Relaxed crystal structures

Cu4Te5Se (Pmmn), relaxed in r2SCAN+rVV10:
{"group": "Pmmn", "origin": 2, "cell": {"a": 8.017, "b": 8.759, "c": 6.708}, "sites": [["Cu", "4e", 0.25, 0.5099, 0.0053], ["Cu", "4f", 0.5151, 0.25, 0.5803], ["Te", "2a", 0.25, 0.25, 0.7892], ["Te", "8g", 0.0012, 0.5918, 0.754], ["Se", "2b", 0.25, 0.75, 0.207]]}

KAlTeSe (Fmmm), relaxed in r2SCAN+rVV10:
{"group": "Fmmm", "cell": {"a": 11.779, "b": 11.708, "c": 6.702}, "sites": [["K", "8f", 0.25, 0.25, 0.25], ["Al", "8i", 0, 0, 0.233], ["Se", "8g", 0.1565, 0, 0], ["Te", "8h", 0, 0.3334, 0]]}

CsBeAlTe2Se (C2221), relaxed in r2SCAN+rVV10:
{"group": "C222_1", "cell": {"a": 10.356, "b": 12.535, "c": 5.934}, "sites": [["Cs", "4b", 0, 0.6463, 0.25], ["Al", "4a", 0.1427, 0, 0], ["Be", "4a", 0.862, 0, 0], ["Se", "4b", 0, 0.1028, 0.25], ["Te", "8c", 0.2572, 0.8743, 0.2684]]}

CsCuSiTe2S (C2221), relaxed in r2SCAN+rVV10:
{"group": "C222_1", "cell": {"a": 9.722, "b": 12.542, "c": 6.069}, "sites": [["Cs", "4b", 0, 0.6261, 0.25], ["Si", "4a", 0.1161, 0, 0], ["Cu", "4a", 0.8557, 0, 0], ["S", "4b", 0, 0.0996, 0.25], ["Te", "8c", 0.244, 0.8666, 0.2199]]}

CsCuSiTe2S (C2221), relaxed in PBEsol:
{"group": "C222_1", "cell": {"a": 9.666, "b": 12.531, "c": 6.04}, "sites": [["Cs", "4b", 0, 0.6272, 0.25], ["Si", "4a", 0.1165, 0, 0], ["Cu", "4a", 0.859, 0, 0], ["S", "4b", 0, 0.1006, 0.25], ["Te", "8c", 0.244, 0.8663, 0.2225]]}

RbCuSiTe2Se (C2221), relaxed in r2SCAN+rVV10:
{"group": "C222_1", "cell": {"a": 9.273, "b": 12.387, "c": 6.29}, "sites": [["Rb", "4b", 0, 0.6324, 0.25], ["Si", "4a", 0.1228, 0, 0], ["Cu", "4a", 0.8569, 0, 0], ["Se", "4b", 0, 0.1157, 0.25], ["Te", "8c", 0.2566, 0.8694, 0.223]]}

CsLiAl2Te2S2 (C2/m), relaxed in r2SCAN+rVV10:
{"group": "C2/m", "cell": {"a": 20.027, "b": 6.067, "c": 7.858, "beta": 98.55}, "sites": [["Cs", "4i", 0.6854, 0, 0.3012], ["Li", "4g", 0, 0.2476, 0], ["Al", "8j", 0.1019, 0.249, 0.7573], ["S", "4i", 0.0955, 0, 0.973], ["S", "4i", 0.5164, 0, 0.7568], ["Te", "4i", 0.1032, 0, 0.4897], ["Te", "4i", 0.708, 0, 0.821]]}

CsLiGa2Te2S2 (C2/m), relaxed in r2SCAN+rVV10:
{"group": "C2/m", "cell": {"a": 19.797, "b": 6.156, "c": 7.791, "beta": 99.95}, "sites": [["Cs", "4i", 0.6842, 0, 0.307], ["Li", "4g", 0, 0.2464, 0], ["Ga", "8j", 0.1017, 0.2495, 0.756], ["S", "4i", 0.0965, 0, 0.978], ["S", "4i", 0.5132, 0, 0.7527], ["Te", "4i", 0.1015, 0, 0.4872], ["Te", "4i", 0.7089, 0, 0.8297]]}

CsLiGa2Te2S2 (P-1), relaxed in r2SCAN+rVV10:
{"group": "P-1", "cell": {"a": 10.4, "b": 6.181, "c": 7.779, "alpha": 86.68, "beta": 98.1, "gamma": 71.92}, "sites": [["Cs", "2i", 0.37, 0.3407, 0.3047], ["Li", "2i", 0.0118, 0.2389, 0.0164], ["Ga", "2i", 0.2028, 0.1382, 0.7545], ["Ga", "2i", 0.2014, 0.6396, 0.7509], ["S", "2i", 0.192, 0.8765, 0.9743], ["S", "2i", 0.0259, 0.4801, 0.7521], ["Te", "2i", 0.2029, 0.9114, 0.4838], ["Te", "2i", 0.4163, 0.2737, 0.8263]]}

CsNaAl2Te2S2 (C2/m), relaxed in r2SCAN+rVV10:
{"group": "C2/m", "cell": {"a": 21.008, "b": 6.207, "c": 7.744, "beta": 102.32}, "sites": [["Cs", "4i", 0.6906, 0, 0.279], ["Na", "4g", 0, 0.2397, 0], ["Al", "8j", 0.1043, 0.2492, 0.7289], ["S", "4i", 0.1053, 0, 0.9453], ["S", "4i", 0.5259, 0, 0.7357], ["Te", "4i", 0.0994, 0, 0.4539], ["Te", "4i", 0.707, 0, 0.7909]]}

CsNaAl2Te2S2 (P-1), relaxed in r2SCAN+rVV10:
{"group": "P-1", "cell": {"a": 13.479, "b": 6.055, "c": 7.331, "alpha": 64.8, "beta": 83.27, "gamma": 69.06}, "sites": [["Cs", "2i", 0.4139, 0.4431, 0.2568], ["Na", "2i", 0.049, 0.1487, 0.1335], ["Al", "2i", 0.2053, 0.1216, 0.7305], ["Al", "2i", 0.2097, 0.6093, 0.7398], ["S", "2i", 0.168, 0.7784, 0.9725], ["S", "2i", 0.0757, 0.492, 0.7038], ["Te", "2i", 0.2446, 0.9924, 0.4242], ["Te", "2i", 0.3742, 0.1801, 0.8273]]}

CsLiAl2Te2Se2 (C2/m), relaxed in r2SCAN+rVV10:
{"group": "C2/m", "cell": {"a": 20.329, "b": 6.187, "c": 8.007, "beta": 97.37}, "sites": [["Cs", "4i", 0.6872, 0, 0.2992], ["Li", "4g", 0, 0.249, 0], ["Al", "8j", 0.1042, 0.2487, 0.7573], ["Se", "4i", 0.1011, 0, 0.991], ["Se", "4i", 0.512, 0, 0.744], ["Te", "4i", 0.1062, 0, 0.4977], ["Te", "4i", 0.7072, 0, 0.8161]]}

CsLiGa2Te2Se2 (C2/m), relaxed in r2SCAN+rVV10:
{"group": "C2/m", "cell": {"a": 20.07, "b": 6.28, "c": 7.945, "beta": 98.55}, "sites": [["Cs", "4i", 0.6882, 0, 0.3024], ["Li", "4g", 0, 0.2487, 0], ["Ga", "8j", 0.1022, 0.249, 0.7526], ["Se", "4i", 0.1019, 0, 0.9915], ["Se", "4i", 0.5076, 0, 0.7397], ["Te", "4i", 0.1031, 0, 0.4919], ["Te", "4i", 0.7064, 0, 0.8189]]}

CsLiGa2Te2Se2 (P2), relaxed in r2SCAN+rVV10:
{"group": "P2", "cell": {"a": 5.569, "b": 5.933, "c": 8.451, "beta": 109.04}, "sites": [["Cs", "1b", 0, 0.25, 0.5], ["Li", "1a", 0, 0.0073, 0], ["Ga", "1a", 0, 0.5009, 0], ["Ga", "1c", 0.5, 0.0195, 0], ["Se", "2e", 0.3366, 0.2575, 0.1778], ["Te", "2e", 0.8411, 0.7499, 0.2069]]}

CsLiGa2Te2Se2 (I-4m2), relaxed in r2SCAN+rVV10:
{"group": "I-4m2", "cell": {"a": 4.099, "c": 27.632}, "sites": [["Cs", "2c", 0, 0.5, 0.25], ["Li", "2a", 0, 0, 0], ["Ga", "4e", 0, 0, 0.6028], ["Se", "4f", 0, 0.5, 0.0525], ["Te", "4f", 0, 0.5, 0.839]]}

CsLiGa2Te2Se2 (P21/m), relaxed in r2SCAN+rVV10:
{"group": "P2_1/m", "cell": {"a": 8.311, "b": 7.848, "c": 15.283, "beta": 99.67}, "sites": [["Cs", "2e", 0.8401, 0.25, 0.3743], ["Cs", "2e", 0.3316, 0.25, 0.3761], ["Li", "4f", 0.2227, -0.0132, 0.0947], ["Ga", "4f", 0.7733, -0.0052, 0.1168], ["Ga", "2e", 0.941, 0.25, 0.7023], ["Ga", "2e", 0.4322, 0.25, 0.6997], ["Se", "2e", 0.764, 0.25, 0.0239], ["Se", "2e", 0.2598, 0.25, 0.9823], ["Se", "4f", 0.0373, 0.0079, 0.2118], ["Te", "4f", 0.5288, 0.0188, 0.2025], ["Te", "2e", 0.1507, 0.25, 0.5906], ["Te", "2e", 0.6558, 0.25, 0.5949]]}
